Relaxed crystal structures

CrMn4Co10Si5 (R-3m), relaxed in r2SCAN:
{"group": "R-3m", "cell": {"a": 3.949, "c": 48.37}, "sites": [["Cr", "3a", 0, 0, 0], ["Mn", "6c", 0, 0, 0.2], ["Mn", "6c", 0, 0, 0.4], ["Co", "6c", 0, 0, 0.0499], ["Co", "6c", 0, 0, 0.15], ["Co", "6c", 0, 0, 0.2501], ["Co", "6c", 0, 0, 0.3499], ["Co", "6c", 0, 0, 0.4499], ["Si", "3b", 0, 0, 0.5], ["Si", "6c", 0, 0, 0.1002], ["Si", "6c", 0, 0, 0.3002]]}

PrMnCoGe2 (I-4m2), relaxed in r2SCAN:
{"group": "I-4m2", "cell": {"a": 4.119, "c": 10.584}, "sites": [["Pr", "2a", 0, 0, 0], ["Mn", "2c", 0, 0.5, 0.25], ["Co", "2d", 0, 0.5, 0.75], ["Ge", "4e", 0, 0, 0.376]]}
